Relaxed surfaces of ZnMo2O4 (Pbcm)

Miller indices refer to the conventional cell with roughly a = 5.4 Å, b = 5.8 Å, c = 11.2 Å. A slab's termination, or an adsorbate's site, needn't be the most stable one. Unless it was free, the lattice is the bulk crystal's, which may come from another functional.

A (023) slab (40 Mo, 80 O and 20 Zn atoms), relaxed in r2SCAN+U:
140
Lattice="5.3604 0 0 0 28.2451 0 0 0 25.9827" pbc="T T F"
O 0.377 24.705 7.494
Zn 4.32 6.988 7.965
Zn 1.028 21.16 7.951
Mo 4.054 25.827 7.953
O 0.605 7.613 8.097
Mo 1.233 11.724 8.083
O 4.725 21.729 8.12
Mo 1.368 2.788 8.245
Mo 3.964 16.928 8.228
O 3.078 5.769 8.269
O 3.074 12.714 8.327
O 2.256 19.925 8.284
O 0.342 4.411 8.431
O 4.996 18.545 8.434
O 2.221 26.771 8.397
O 3.263 2.902 8.499
O 2.263 10.09 8.481
O 2.073 17.049 8.502
O 3.093 24.238 8.547
O 0.582 1.053 8.696
O 4.752 15.194 8.684
Mo 1.312 25.1 9.05
Mo 3.957 10.993 9.164
Mo 1.347 6.062 9.335
Mo 3.996 20.191 9.343
Zn 4.245 1.52 9.402
Zn 1.084 15.668 9.399
Zn 1.046 8.96 9.481
Zn 4.306 23.082 9.488
O 5.011 26.463 9.602
Mo 3.993 4.498 9.722
O 0.275 12.331 9.696
Mo 1.345 18.645 9.727
Mo 3.971 13.677 9.978
Mo 1.349 27.779 10.013
O 4.774 9.455 10.414
O 0.633 23.656 10.354
O 3.168 0.448 10.543
O 2.157 14.584 10.534
O 2.127 7.648 10.554
O 3.237 21.79 10.563
O 4.994 6.162 10.69
O 0.357 20.316 10.696
O 2.186 4.755 10.829
O 3.148 18.889 10.842
O 2.143 26.022 10.944
O 4.731 2.86 10.959
O 3.263 11.899 10.955
O 0.61 16.993 10.962
Mo 3.979 26.903 11.434
Mo 1.386 12.79 11.453
Mo 1.374 22.003 11.544
Zn 1.076 3.385 11.596
Mo 3.987 7.837 11.562
Zn 4.26 17.512 11.587
O 0.293 0.017 11.847
O 5.065 14.127 11.833
Mo 1.348 6.331 12.087
Zn 4.309 10.733 12.108
Mo 4.001 20.467 12.086
Zn 1.107 24.93 12.129
Mo 4.003 1.359 12.327
Mo 1.342 15.489 12.325
O 0.648 11.268 12.741
O 4.739 25.393 12.735
O 2.141 2.255 12.759
O 3.211 16.363 12.752
O 3.211 9.354 12.89
O 2.173 23.511 12.868
O 0.29 7.953 13.001
O 5.072 22.107 12.971
O 3.188 6.549 13.104
O 2.151 20.707 13.082
O 0.622 4.667 13.237
O 2.15 13.697 13.22
O 4.713 18.792 13.231
O 3.22 27.805 13.214
Mo 1.358 0.456 13.646
Mo 4.019 14.571 13.646
Zn 4.254 5.131 13.844
Mo 1.36 9.594 13.886
Zn 1.053 19.327 13.864
Mo 4.014 23.729 13.886
O 5.068 1.798 14.126
O 0.296 15.933 14.138
Mo 3.987 8.057 14.428
Zn 1.101 12.548 14.385
Mo 1.374 22.223 14.41
Zn 4.286 26.676 14.376
Mo 1.382 3.157 14.539
Mo 3.976 17.27 14.519
O 3.219 4.038 15.028
O 4.751 13.067 15.01
O 2.099 18.161 15.017
O 0.63 27.2 15.014
O 2.213 11.172 15.13
O 3.175 25.305 15.144
O 5.004 9.745 15.275
O 0.368 23.898 15.283
O 2.193 1.367 15.429
O 2.125 8.27 15.409
O 3.204 15.476 15.437
O 3.235 22.412 15.418
O 4.729 6.404 15.618
O 0.588 20.606 15.558
Mo 4.013 2.281 15.959
Mo 1.391 16.384 15.993
Mo 4.016 11.416 16.245
O 5.086 17.73 16.275
Mo 1.369 25.562 16.25
O 0.35 3.597 16.371
Zn 1.055 6.979 16.484
Zn 4.316 21.1 16.491
Zn 1.116 0.295 16.571
Mo 1.365 9.87 16.629
Zn 4.277 14.393 16.572
Mo 4.015 23.998 16.637
Mo 1.405 19.067 16.808
Mo 4.05 4.96 16.923
O 4.779 0.763 17.277
O 0.609 14.866 17.288
O 2.269 5.823 17.425
O 0.365 11.516 17.538
O 3.289 13.012 17.469
O 3.098 19.97 17.491
O 5.02 25.649 17.541
O 2.099 27.159 17.473
O 3.141 3.289 17.575
O 2.288 17.346 17.644
O 3.105 10.136 17.688
Mo 1.397 13.132 17.743
O 2.283 24.292 17.703
Mo 3.993 27.273 17.727
O 0.637 8.332 17.852
Mo 4.128 18.336 17.888
O 4.757 22.447 17.875
Mo 1.308 4.234 18.02
Zn 4.333 8.901 18.022
Zn 1.041 23.072 18.008
O 4.984 5.357 18.478

A (122) slab (40 Mo, 80 O and 20 Zn atoms), relaxed in r2SCAN+U:
140
Lattice="12.1773 0 0 -2.7389 12.2578 0 0 0 26.0274" pbc="T T F"
O 9.712 10.251 7.381
O -1.627 7.56 7.495
Mo 0.449 7.769 7.604
Mo 1.942 1.833 7.8
O 3.514 0.41 7.86
O 0.662 3.57 8.019
Zn 8.74 11.692 8.12
Zn 9.747 6.14 8.169
O 2.278 8.586 8.246
O 7.105 1.289 8.255
O 9.773 2.462 8.322
O 6.827 11.614 8.279
Mo 7.782 3.243 8.444
O 3.343 5.757 8.357
Mo 5.093 1.767 8.512
O 5.827 3.69 8.466
Zn 1.624 5.072 8.489
O 0.304 0.985 8.617
O 7.911 8.452 8.624
Mo 6.479 9.763 8.627
O 3.241 2.89 8.737
Mo 9.945 9.137 8.833
Mo 3.892 7.552 8.917
O 8.433 5.235 8.973
Zn 0.474 11.298 9.111
O -0.347 9.552 9.323
Mo 11.502 2.763 9.4
O 0.61 6.644 9.37
Mo 8.847 0.995 9.487
Zn 4.671 4.784 9.508
O 4.91 9.355 9.717
O 5.598 6.571 9.931
Mo 7.665 6.92 10.075
O 9.21 10.782 10.055
Mo 1.352 8.56 10.16
O 8.05 2.767 10.439
O 9.757 7.521 10.418
O 2.489 0.202 10.587
O 5.039 1.495 10.576
O 10.925 4.446 10.637
O 1.914 10.605 10.552
Mo 0.418 0.482 10.746
Mo 3.02 2.312 10.739
Zn 3.786 10.681 10.657
O 10.566 1.264 10.78
O 0.949 2.561 10.897
Zn 9.061 4.333 10.91
O 3.135 7.542 10.857
O 4.933 12.179 10.967
Mo -0.647 6.444 11.076
O 3.758 4.247 11.196
Mo 5.155 8.04 11.435
O 7.224 8.446 11.52
Zn 8.109 10.191 11.474
Mo 6.797 1.714 11.778
O 7.966 5.661 11.781
O 0.223 8.212 11.949
Mo 1.392 12.235 11.877
Zn 0.147 3.767 12.137
O 0.965 5.516 12.156
Mo 3.044 5.908 12.295
Mo 8.893 7.494 12.491
O 4.467 9.775 12.474
O 3.286 1.75 12.781
Zn -0.842 9.54 12.836
O 7.255 11.326 12.796
O 0.329 0.366 12.868
Mo 10.472 1.167 12.915
O 5.054 6.512 12.92
O 9.453 9.505 12.942
O 6.211 3.371 13.039
O 5.896 0.252 13.112
Zn 4.329 3.335 13.145
O 10.61 6.364 13.06
Mo 5.192 11.708 13.065
O 8.41 1.549 13.185
O 0.201 11.126 13.2
O 11.198 3.101 13.506
Mo 6.772 5.381 13.489
Mo 0.442 6.967 13.686
O 2.521 7.36 13.824
Zn 3.34 9.108 13.843
O 3.265 4.663 14.031
Mo 2.096 0.64 14.103
O 7.699 7.214 14.199
Mo 8.868 11.162 14.203
Zn 7.554 2.684 14.506
O 8.441 4.429 14.461
Mo 10.51 4.836 14.545
O -0.271 8.629 14.784
Mo 4.134 6.432 14.904
O 10.732 0.697 15.014
O 0.352 5.333 15.125
Zn 6.603 8.543 15.07
O 2.538 10.314 15.083
Mo 5.808 0.135 15.235
Mo 0.467 10.564 15.242
O 5.099 11.612 15.2
Zn -0.298 2.195 15.323
O 4.74 8.43 15.343
O 3.737 0.416 15.394
O 1.574 2.272 15.427
O -1.552 11.381 15.406
O 7.614 10.108 15.542
O 5.907 5.355 15.563
Mo 2.136 4.317 15.821
O 6.455 2.093 15.926
Mo 7.999 5.956 15.905
O 10.067 6.305 16.049
O 10.755 3.522 16.262
Zn -1.184 8.093 16.473
Mo 6.817 11.881 16.493
O 2.877 6.233 16.61
Mo 4.162 10.112 16.581
O 3.834 3.323 16.657
Zn 3.014 1.577 16.869
O 7.23 7.641 17.008
Mo 5.719 3.738 17.147
Mo -0.406 5.324 17.065
O 0.246 9.985 17.243
Mo 9.187 3.113 17.354
O 7.754 4.423 17.356
O 3.182 11.89 17.363
Zn 1.863 7.804 17.492
O 9.837 9.185 17.515
Mo 7.882 9.633 17.537
Mo -1.606 11.108 17.47
O 0.144 7.119 17.624
O 8.839 1.262 17.703
O 1.209 4.29 17.734
O 5.891 10.414 17.659
O 8.559 11.586 17.725
Zn 5.919 6.733 17.813
Zn 6.925 1.184 17.86
O 2.824 9.307 17.962
O 2.712 0.208 18.12
Mo 1.544 11.043 18.18
Mo 3.039 5.107 18.375
O 5.115 5.314 18.488
O 5.952 2.623 18.599

A (112) slab (32 Mo, 64 O and 16 Zn atoms, net moment 2 μB), relaxed in r2SCAN+U with the first 50 atoms held:
112
Lattice="7.8795 0 0 -0.5863 13.6435 0 0 0 28.6442" pbc="T T F"
Zn 5.324 11.905 11.616
O 5.081 1.6 11.719
O 0.848 8.422 11.719
Mo 2.853 9.294 11.828
Mo 6.769 9.28 11.849
Zn 1.048 11.696 11.913
O 4.93 4.7 12.161
O 2.282 2.625 12.332
O 1.951 13.348 12.342
O 7.183 11.274 12.513
Zn 3.185 4.277 12.761
Mo 1.38 6.679 12.845
Mo 5.344 6.694 12.824
O 7.618 0.73 12.955
O 3.385 7.551 12.955
Zn 6.789 4.068 13.057
O 7.32 5.919 13.204
O 4.792 12.666 13.31
O 2.279 10.676 13.362
Mo 1.697 1.141 13.718
Mo 5.613 1.126 13.739
O 6.184 8.474 13.714
Mo 2.853 12.584 14.146
O 2.282 5.237 14.172
Mo 6.769 12.57 14.167
O 6.187 3.035 14.524
O 3.674 1.044 14.576
O 1.145 7.792 14.681
Zn 1.677 9.642 14.828
O 5.081 6.159 14.931
O 0.848 12.981 14.931
Mo 7.086 7.032 15.04
Mo 3.122 7.017 15.061
Zn 5.28 9.433 15.125
O 1.283 2.437 15.373
O 6.515 0.363 15.544
O 6.184 11.085 15.554
O 3.536 9.011 15.724
Zn 7.418 2.014 15.973
Mo 1.697 4.431 16.036
Mo 5.613 4.416 16.057
O 7.618 5.289 16.167
O 3.385 12.11 16.167
Zn 3.142 1.806 16.269
O 3.674 3.656 16.416
O 1.145 10.403 16.521
O 6.512 8.413 16.573
O 2.537 6.211 16.925
Mo 5.344 12.522 16.93
Mo 1.38 12.507 16.951
O 5.675 13.012 7.416
O 0.498 12.088 8.289
Zn 5.261 0.527 8.547
Mo 6.416 11.754 8.527
O 4.599 10.711 8.579
Mo 2.563 11.275 8.597
Zn 1.63 0.134 8.77
O 0.589 7.039 8.963
O 3.527 0.09 9.166
O 6.071 2.094 9.276
O 5.628 5.059 9.344
Mo 1.045 9.079 9.458
Zn 6.894 6.376 9.657
Mo 4.979 9.063 9.699
O 6.926 9.934 9.71
O 3.373 3.084 9.901
Zn 2.178 6.52 9.897
O 3.052 8.214 9.924
O 1.117 1.356 10.083
O 5.948 12.927 10.152
Mo 5.329 3.568 10.382
O 1.959 10.751 10.504
Mo 1.427 3.391 10.614
Mo 3.169 1.245 10.925
Mo 7.035 1.252 10.931
O 5.92 7.519 10.945
O 7.315 3.368 11.324
O 1.953 5.306 11.303
O 4.8 10.039 11.499
O 6.553 3.004 17.337
Mo 7.09 10.325 17.338
Mo 3.122 10.32 17.358
O 2.484 0.79 17.717
O 7.315 12.435 17.782
O 5.43 5.565 17.859
Zn 5.99 7.399 18.111
O 5.091 10.639 18.141
O 1.475 3.879 18.183
Mo 7.399 4.775 18.226
Mo 3.492 4.767 18.286
Zn 1.683 7.027 18.468
O 5.477 0.139 18.601
O 2.293 11.758 18.739
O 2.524 8.85 18.766
O -0.102 6.656 18.976
Mo 5.851 2.377 19.126
O 3.841 2.935 19.239
Mo 1.947 2.009 19.286
Zn 3.176 13.413 19.285
O -0.001 1.577 19.406
O -0.267 9.92 19.367
Zn 6.751 13.384 19.453
O 3.005 6.187 19.747
O 5.484 8.285 19.754
Mo 1.76 10.216 20.094
Mo 5.59 10.471 20.139
O 2.629 0.754 20.45
Mo 3.492 8.036 20.416
Mo 7.471 8.26 20.627
O 6.283 12.026 20.737
O 3.771 10.211 20.778
O 1.561 8.457 21.201
